Relaxed structures: In0.3125Ga0.6875As0.6875P0.3125/Al0.4375Ga0.5625As on GaAs(001)

Each layer is strained to the substrate's lattice, and an alloy is one quasirandom cell.

A superlattice of the two layers (Al10As42Ga30In8P6), relaxed in r2SCAN:
96
Lattice="7.9917 0 0 0 7.9917 0 0 0 34.3482" pbc="T T T"
In 4.013 0.019 0.715
In 7.962 0.002 0.736
Ga 4.015 3.974 0.729
Ga 7.96 3.985 0.743
As 2 3.922 2.118
As 5.978 3.996 2.221
As 2.001 0.079 2.297
As 5.976 7.986 2.374
Ga 2 2.042 3.673
Ga 5.982 2.02 3.706
In 2.039 5.95 3.745
Ga 5.941 5.969 3.715
As 0.01 2.006 5.098
As 3.976 2.007 5.118
P 4.108 5.988 5.189
As 7.873 5.989 5.174
Ga 4.055 4.031 6.499
Ga 7.93 3.981 6.518
Ga 4.01 7.955 6.535
Ga 7.976 0.013 6.552
P 5.991 3.913 7.845
As 1.995 4.092 7.824
P 5.992 0.093 7.88
P 1.993 7.879 7.863
Ga 5.99 2.029 9.24
In 2 1.972 9.301
Ga 1.948 5.998 9.33
In 6.028 5.976 9.307
As 4.118 2.083 10.767
As 7.868 2.079 10.772
P 0.084 5.917 10.787
As 3.902 5.922 10.789
Ga 7.976 4.038 12.226
In 4.033 0.019 12.299
Ga 4.012 3.989 12.26
In 7.957 7.957 12.267
As 1.993 3.908 13.633
As 5.996 4.041 13.723
As 1.991 0.101 13.837
As 6 7.958 13.949
Ga 1.991 2.057 15.222
Ga 6.005 2.053 15.195
In 2.04 5.947 15.246
Ga 5.948 5.944 15.295
As 4.007 2.037 16.621
As 7.988 2.038 16.642
P 4.082 5.969 16.731
As 7.907 5.971 16.733
Al 7.983 0.024 18.048
Ga 4.026 7.975 18.014
Ga 4.025 4.022 18.068
Al 7.984 3.986 18.107
As 2.015 0.003 19.43
As 5.996 0.018 19.471
As 2.018 3.998 19.468
As 5.993 3.984 19.507
Al 2.017 1.993 20.864
Ga 5.985 1.994 20.907
Ga 2.007 6.002 20.865
Ga 5.994 6.001 20.881
As 0.016 1.993 22.28
As 3.99 1.995 22.303
As 0.008 6 22.282
As 3.996 5.998 22.289
Al 0.006 0 23.693
Ga 0.005 3.997 23.691
Ga 3.997 4 23.702
Ga 3.998 7.988 23.703
As 6 0.001 25.102
As 2 3.995 25.118
As 5.998 3.991 25.113
As 1.997 7.991 25.106
Al 1.999 1.988 26.52
Al 5.995 1.987 26.524
Al 1.998 6.001 26.513
Ga 5.993 5.999 26.514
As 0.003 1.979 27.932
As 3.995 1.982 27.93
As 0.003 6.006 27.924
As 3.993 6.005 27.925
Al 0.003 3.998 29.304
Ga 3.995 3.997 29.314
Al 0.003 7.982 29.365
Ga 3.995 7.985 29.374
As 1.993 3.987 30.712
As 5.998 4 30.698
As 1.993 7.983 30.801
As 5.998 7.98 30.786
Ga 5.994 2.035 32.135
Al 1.993 2.031 32.17
Ga 1.999 5.942 32.173
Ga 5.987 5.947 32.166
As 4.01 2.095 33.536
As 7.972 2.09 33.557
As 3.997 5.895 33.578
As 7.983 5.894 33.576
